Relaxed structures: Pnma YAlO3(110) on R-3c Ga2O3(0001)

1 cell of YAlO3(110) on 2 of Ga2O3(0001), with [001] along [1-210]; the film is strained by −3.5% and −4.8% in the plane and +2.2% along its normal. The learned potential PET-MAD placed the film on the substrate, for up to three pairs of terminations. DFT then relaxed up to 6 Å on each side of the interface, with the rest of the substrate held and the rest of the film rigid, and the same atoms of each slab alone.

The interface (18 Al, 32 Ga, 102 O and 18 Y atoms), relaxed in r2SCAN+rVV10:
170
Lattice="4.9855 0 0 0 8.6351 0 0 0 51.2" pbc="T T F"
Ga 0 2.878 6.592
Ga 2.492 7.196 6.592
O 1.554 0.06 6.727
O 4.154 1.317 6.727
O 1.766 2.94 6.726
O 4.047 4.377 6.727
O 1.662 5.634 6.727
O 4.259 7.258 6.726
Ga 2.492 1.438 7.616
Ga 4.984 5.756 7.616
Ga 4.985 0 7.969
Ga 2.492 4.318 7.969
O 3.268 0.106 8.965
O 0.952 1.434 8.967
O 3.258 2.776 8.965
O 0.775 4.424 8.965
O 3.445 5.751 8.967
O 0.765 7.094 8.965
Ga 4.985 2.879 9.822
Ga 2.492 7.196 9.822
Ga 2.493 1.44 10.385
Ga 0 5.757 10.385
O 4.229 1.568 11.216
O 1.513 2.878 11.216
O 4.229 4.188 11.216
O 1.736 5.886 11.216
O 4.005 7.196 11.216
O 1.736 8.506 11.216
Ga 0 0 12.04
Ga 2.493 4.318 12.04
Ga 0 2.878 12.629
Ga 2.493 7.196 12.629
O 3.473 0 13.453
O 0.756 1.31 13.453
O 3.249 3.008 13.453
O 0.98 4.318 13.453
O 3.249 5.628 13.453
O 0.756 7.325 13.453
Ga 2.493 1.439 14.277
Ga 0 5.757 14.277
Ga 0 0 14.866
Ga 2.493 4.318 14.866
O 1.736 0.129 15.69
O 4.005 1.439 15.69
O 1.736 2.749 15.69
O 4.229 4.447 15.69
O 1.513 5.757 15.69
O 4.229 7.067 15.69
Ga 0 2.878 16.514
Ga 2.493 7.196 16.514
Ga 2.493 1.439 17.102
Ga 0 5.757 17.102
O 0.765 1.564 17.921
O 3.476 2.876 17.899
O 0.758 4.194 17.918
O 3.243 5.889 17.932
O 0.975 7.203 17.933
O 3.255 8.502 17.939
Ga 2.491 4.296 18.714
Ga 0.008 0.016 18.772
Ga 4.985 2.855 19.321
Ga 2.502 7.219 19.334
O 4.221 1.324 20.139
O 1.72 3.01 20.142
O 3.982 4.329 20.09
O 1.708 5.679 20.179
O 4.267 7.305 20.183
O 1.545 8.617 20.214
Ga 4.938 5.706 20.933
Ga 2.528 1.466 21.148
Ga 2.449 4.379 21.508
Ga 0.083 8.57 21.59
O 3.205 2.892 22.334
O 0.71 4.462 22.302
O 3.439 5.832 22.342
O 3.393 0.192 22.358
O 0.988 1.37 22.385
Ga 4.965 2.785 22.753
O 0.798 7.181 22.8
Ga 2.607 7.383 23.08
Y 4.757 5.514 24.154
O 4.899 3.209 24.578
O 2.063 5.26 24.767
O 3.378 7.404 24.861
Al 2.016 6.703 25.866
Al 4.433 2.371 25.985
O 0.349 5.891 26.414
Y 1.797 4.029 26.553
O 1.475 8.164 26.711
O 3.39 1.264 26.769
O 0.875 2.065 26.923
O 3.923 3.743 26.991
Y 4.342 7.934 27.035
O 2.896 6.069 27.301
Al 1.917 0.896 27.851
Al 4.39 5.227 27.969
O 0.915 4.389 28.626
Y 4.477 2.469 28.872
O 0.481 0.507 29.039
O 4.802 6.699 28.957
O 2.969 8.463 29.004
O 2.316 2.263 29.132
Y 1.972 6.511 29.317
O 3.415 4.604 29.467
Al 1.925 3.75 30.131
Al 4.412 8.068 30.127
O 0.431 2.895 30.851
Y 1.854 1.013 31.002
O 1.523 5.225 31.158
O 3.378 6.97 31.247
O 0.887 7.682 31.247
O 4.016 0.791 31.338
Y 4.347 5.005 31.493
O 2.924 3.123 31.643
Al 4.414 2.27 32.348
Al 1.922 6.588 32.347
O 0.918 1.418 33.051
Y 4.481 8.169 33.203
O 4.812 3.747 33.358
O 2.957 5.493 33.446
O 0.464 6.205 33.448
O 2.319 7.95 33.537
Y 1.988 3.527 33.692
O 3.411 1.645 33.844
Al 1.921 0.793 34.548
Al 4.414 5.109 34.548
O 0.431 8.574 35.252
Y 1.854 6.693 35.403
O 1.523 2.269 35.559
O 3.378 4.015 35.648
O 0.887 4.727 35.648
O 4.016 6.471 35.738
Y 4.347 2.05 35.893
O 2.924 0.167 36.044
Al 1.922 3.633 36.748
Al 4.414 7.949 36.749
O 0.918 7.097 37.452
Y 4.481 5.214 37.604
O 4.812 0.792 37.759
O 2.957 2.537 37.847
O 0.464 3.249 37.849
O 2.319 4.995 37.938
Y 1.988 0.572 38.093
O 3.411 7.325 38.245
Al 4.415 2.146 38.967
Al 1.919 6.473 38.958
O 0.429 5.612 39.615
Y 1.864 3.71 39.778
O 1.525 7.954 39.96
O 3.36 1.066 40.061
O 0.883 1.76 40.069
O 4.017 3.519 40.126
Y 4.351 7.752 40.24
O 2.928 5.839 40.453
Al 4.441 4.993 41.094
Al 1.913 0.676 41.246
O 0.947 4.158 41.796
Y 4.458 2.274 42.036
O 4.909 6.462 42.089
O 2.944 8.133 42.227
O 0.415 0.304 42.264
O 2.345 2.039 42.398
Y 2.049 6.169 42.511
O 3.451 4.382 42.65
Al 4.41 7.833 43.145
Al 1.756 3.442 43.287
O 0.225 2.832 44.046
O 1.776 4.885 44.416
Y 4.411 4.824 44.605
O 4.207 6.962 44.588

The strained slab of Pnma YAlO3(110) alone (18 Al, 54 O and 18 Y atoms), relaxed in r2SCAN+rVV10:
90
Lattice="4.9855 0 0 0 8.6351 0 0 0 33.6" pbc="T T F"
O 4.65 3.252 6.748
Y 4.402 5.377 6.748
O 2.08 5.299 6.941
O 3.599 7.363 7.296
Al 2.076 6.757 8.061
Al 4.419 2.381 8.182
O 0.402 5.843 8.69
Y 1.796 4.036 8.836
O 1.498 8.172 8.939
O 3.414 1.289 9.059
O 0.884 2.072 9.118
O 3.93 3.768 9.23
Y 4.366 7.944 9.295
O 2.898 6.051 9.542
Al 1.927 0.903 10.089
Al 4.389 5.226 10.249
O 0.911 4.379 10.888
Y 4.474 2.461 11.099
O 4.806 6.694 11.219
O 0.488 0.509 11.281
O 2.969 8.464 11.262
O 2.311 2.269 11.37
Y 1.978 6.513 11.564
O 3.41 4.599 11.719
Al 1.922 3.745 12.387
Al 4.413 8.07 12.377
O 0.43 2.893 13.099
Y 1.853 1.011 13.25
O 1.522 5.223 13.406
O 3.377 6.968 13.494
O 0.886 7.68 13.495
O 4.015 0.789 13.585
Y 4.346 5.003 13.74
O 2.923 3.121 13.891
Al 4.413 2.268 14.596
Al 1.921 6.586 14.595
O 0.917 1.416 15.299
Y 4.479 8.167 15.451
O 4.811 3.745 15.606
O 2.955 5.491 15.694
O 0.463 6.203 15.696
O 2.318 7.948 15.785
Y 1.987 3.525 15.94
O 3.41 1.643 16.092
Al 1.92 0.791 16.796
Al 4.413 5.107 16.795
O 0.43 8.572 17.5
Y 1.853 6.691 17.651
O 1.522 2.268 17.807
O 3.377 4.013 17.895
O 0.886 4.725 17.895
O 4.015 6.469 17.986
Y 4.346 2.048 18.141
O 2.923 0.165 18.292
Al 1.921 3.631 18.996
Al 4.413 7.947 18.997
O 0.917 7.096 19.7
Y 4.479 5.212 19.852
O 4.811 0.79 20.007
O 2.955 2.535 20.095
O 0.463 3.247 20.097
O 2.318 4.993 20.186
Y 1.987 0.57 20.341
O 3.41 7.323 20.492
Al 4.415 2.144 21.215
Al 1.918 6.471 21.206
O 0.428 5.61 21.863
Y 1.863 3.708 22.026
O 1.524 7.952 22.208
O 3.359 1.064 22.308
O 0.882 1.758 22.316
O 4.016 3.518 22.374
Y 4.351 7.75 22.488
O 2.927 5.837 22.7
Al 4.44 4.991 23.341
Al 1.913 0.675 23.494
O 0.946 4.156 24.044
Y 4.457 2.272 24.284
O 4.908 6.46 24.337
O 0.414 0.302 24.512
O 2.943 8.132 24.475
O 2.344 2.037 24.646
Y 2.047 6.167 24.759
O 3.45 4.38 24.898
Al 4.409 7.831 25.393
Al 1.755 3.44 25.535
O 0.224 2.83 26.294
O 1.774 4.883 26.664
O 4.206 6.96 26.835
Y 4.41 4.822 26.853

The interface (18 Al, 32 Ga, 102 O and 18 Y atoms), relaxed in r2SCAN+rVV10:
170
Lattice="4.9855 0 0 0 8.6351 0 0 0 51.2" pbc="T T F"
Ga 0 2.878 6.58
Ga 2.492 7.196 6.58
O 1.554 0.06 6.714
O 4.154 1.317 6.715
O 1.766 2.94 6.713
O 4.047 4.377 6.714
O 1.662 5.634 6.715
O 4.259 7.258 6.713
Ga 2.492 1.438 7.603
Ga 4.984 5.756 7.603
Ga 4.985 0 7.957
Ga 2.492 4.318 7.957
O 3.268 0.106 8.953
O 0.952 1.434 8.954
O 3.258 2.776 8.953
O 0.775 4.424 8.953
O 3.445 5.751 8.954
O 0.765 7.094 8.953
Ga 4.985 2.879 9.81
Ga 2.492 7.196 9.81
Ga 2.493 1.44 10.373
Ga 0 5.757 10.373
O 4.229 1.568 11.204
O 1.513 2.878 11.204
O 4.229 4.188 11.204
O 1.736 5.886 11.204
O 4.005 7.196 11.204
O 1.736 8.506 11.204
Ga 0 0 12.028
Ga 2.493 4.318 12.028
Ga 0 2.878 12.616
Ga 2.493 7.196 12.616
O 3.473 0 13.441
O 0.756 1.31 13.441
O 3.249 3.008 13.441
O 0.98 4.318 13.441
O 3.249 5.628 13.441
O 0.756 7.325 13.441
Ga 2.493 1.439 14.265
Ga 0 5.757 14.265
Ga 0 0 14.853
Ga 2.493 4.318 14.853
O 1.736 0.129 15.678
O 4.005 1.439 15.678
O 1.736 2.749 15.678
O 4.229 4.447 15.678
O 1.513 5.757 15.678
O 4.229 7.067 15.678
Ga 0 2.878 16.502
Ga 2.493 7.196 16.502
Ga 2.493 1.439 17.09
Ga 0 5.757 17.09
O 0.753 1.567 17.905
O 3.47 2.884 17.917
O 0.758 4.187 17.909
O 3.248 5.881 17.908
O 0.984 7.193 17.905
O 3.252 8.506 17.907
Ga 2.49 4.326 18.739
Ga 0.001 8.625 18.704
Ga 4.984 2.903 19.311
Ga 2.497 7.167 19.328
O 1.541 0.009 20.118
O 4.243 1.324 20.149
O 1.738 2.982 20.134
O 4.019 4.327 20.177
O 1.707 5.625 20.152
O 4.223 7.302 20.15
Ga 2.509 1.433 20.966
Ga 4.971 5.754 21.183
Ga 2.485 4.322 21.512
Ga 0.02 8.626 21.473
O 0.728 7.138 22.337
O 3.327 0.121 22.385
O 1.024 1.39 22.389
O 3.243 2.759 22.367
O 0.822 4.415 22.389
O 3.405 5.682 22.446
Ga 0.029 2.888 22.869
Ga 2.456 7.157 22.866
Y 2.593 1.44 24.149
O 4.667 2.175 24.61
O 2.251 7.771 24.653
O 1.948 3.319 25.078
Al 0.484 2.846 26.033
Al 2.902 7.312 26.156
O 4.269 6.327 26.53
Y 2.891 4.439 26.655
O 3.288 0.157 26.913
O 1.311 1.731 27.139
O 0.749 4.265 27.148
O 3.912 2.62 27.156
O 1.772 6.625 27.356
Y 0.384 8.476 27.378
Al 2.838 1.455 28.105
Al 0.28 5.711 28.09
O 3.771 4.891 28.826
Y 0.238 3.001 29.016
O 4.899 7.18 29.134
O 4.283 0.995 29.244
O 1.798 0.276 29.251
O 2.406 2.743 29.366
Y 2.729 6.944 29.522
O 1.301 5.1 29.64
Al 2.799 4.222 30.337
Al 0.319 8.547 30.356
O 4.293 3.364 31.061
Y 2.87 1.482 31.211
O 3.201 5.694 31.367
O 0.708 1.26 31.547
O 1.346 7.439 31.456
O 3.837 8.151 31.456
Y 0.377 5.474 31.702
O 1.8 3.592 31.852
Al 0.31 2.739 32.557
Al 2.802 7.057 32.556
O 3.806 1.887 33.261
Y 0.244 0.003 33.412
O 4.898 4.216 33.567
O 1.768 5.962 33.655
O 4.26 6.674 33.657
O 2.405 8.419 33.746
Y 2.736 3.996 33.901
O 1.313 2.114 34.053
Al 2.803 1.262 34.757
Al 0.31 5.579 34.757
O 4.293 0.408 35.461
Y 2.87 7.162 35.612
O 3.201 2.739 35.768
O 1.346 4.484 35.857
O 3.837 5.196 35.857
O 0.708 6.94 35.947
Y 0.377 2.519 36.102
O 1.8 0.636 36.253
Al 2.802 4.102 36.957
Al 0.31 8.419 36.958
O 3.806 7.566 37.661
Y 0.244 5.683 37.813
O 4.898 1.261 37.968
O 1.768 3.006 38.056
O 4.26 3.718 38.058
O 2.405 5.464 38.147
Y 2.736 1.041 38.302
O 1.313 7.794 38.454
Al 0.307 2.607 39.202
Al 2.808 6.931 39.157
O 4.316 6.053 39.861
Y 2.878 4.198 39.983
O 1.338 1.474 40.199
O 3.804 2.242 40.25
O 3.202 8.393 40.154
O 0.734 3.923 40.474
Y 0.373 8.175 40.477
O 1.826 6.27 40.646
Al 2.749 1.129 41.312
Al 0.358 5.444 41.397
O 3.835 4.619 42.098
O 4.937 6.934 42.342
O 4.196 0.785 42.378
O 1.731 8.625 42.431
O 2.287 2.461 42.504
Y 0.155 2.716 42.468
Y 2.776 6.743 42.701
O 1.381 4.925 43.067
Al 2.76 3.928 43.325
Al 0.15 8.363 43.494
O 3.782 3.156 44.449
O 3.657 7.783 44.418
Y 2.818 1.14 44.452
O 0.704 0.989 44.609

The strained slab of Pnma YAlO3(110) alone (18 Al, 54 O and 18 Y atoms), relaxed in r2SCAN+rVV10:
90
Lattice="4.9855 0 0 0 8.6351 0 0 0 33.6" pbc="T T F"
O 4.905 1.525 6.95
Y 2.787 1.378 7.07
O 1.954 3.365 7.141
O 1.827 8.002 7.11
Al 0.477 2.786 8.059
Al 2.843 7.228 8.23
O 4.219 6.234 8.485
Y 2.833 4.41 8.856
O 3.318 0.053 9.056
O 3.883 2.526 9.12
Y 0.466 8.439 9.081
O 1.416 1.736 9.174
O 0.665 4.221 9.203
O 1.77 6.528 9.448
Al 2.858 1.389 10.237
Al 0.263 5.711 10.155
O 3.782 4.888 10.905
Y 0.25 2.979 11.078
O 4.879 7.23 11.079
O 1.796 0.283 11.3
O 4.266 1.041 11.352
O 2.413 2.77 11.388
Y 2.732 6.961 11.57
O 1.296 5.098 11.687
Al 2.8 4.227 12.401
Al 0.315 8.547 12.356
O 4.295 3.363 13.103
Y 2.872 1.482 13.254
O 3.203 5.693 13.41
O 1.348 7.439 13.498
O 3.839 8.15 13.499
O 0.71 1.259 13.589
Y 0.379 5.473 13.744
O 1.802 3.591 13.895
Al 0.312 2.738 14.6
Al 2.804 7.056 14.599
O 3.808 1.886 15.303
Y 0.245 0.002 15.455
O 4.899 4.215 15.61
O 1.769 5.961 15.698
O 4.262 6.673 15.7
O 2.407 8.418 15.789
Y 2.738 3.995 15.944
O 1.315 2.113 16.096
Al 2.805 1.261 16.8
Al 0.312 5.578 16.799
O 4.295 0.407 17.504
Y 2.872 7.161 17.655
O 3.203 2.738 17.811
O 1.348 4.483 17.899
O 3.839 5.195 17.899
O 0.71 6.939 17.99
Y 0.379 2.518 18.145
O 1.802 0.635 18.296
Al 2.804 4.101 19
Al 0.312 8.418 19.001
O 3.808 7.566 19.704
Y 0.245 5.682 19.856
O 4.899 1.26 20.011
O 1.769 3.006 20.099
O 4.262 3.717 20.101
O 2.407 5.463 20.19
Y 2.738 1.04 20.345
O 1.315 7.793 20.497
Al 0.309 2.607 21.245
Al 2.81 6.93 21.2
O 4.318 6.053 21.903
Y 2.88 4.197 22.026
O 1.34 1.473 22.242
O 3.204 8.393 22.197
O 3.806 2.241 22.293
O 0.736 3.922 22.516
Y 0.374 8.175 22.519
O 1.828 6.269 22.689
Al 2.751 1.129 23.355
Al 0.36 5.443 23.439
O 3.837 4.618 24.141
O 4.198 0.784 24.421
O 4.939 6.933 24.385
O 2.289 2.46 24.547
Y 0.157 2.716 24.51
O 1.732 8.624 24.474
Y 2.778 6.742 24.744
O 1.383 4.924 25.11
Al 2.762 3.927 25.368
Al 0.152 8.362 25.536
Y 2.82 1.139 26.495
O 3.784 3.155 26.491
O 3.659 7.782 26.461
O 0.706 0.988 26.652
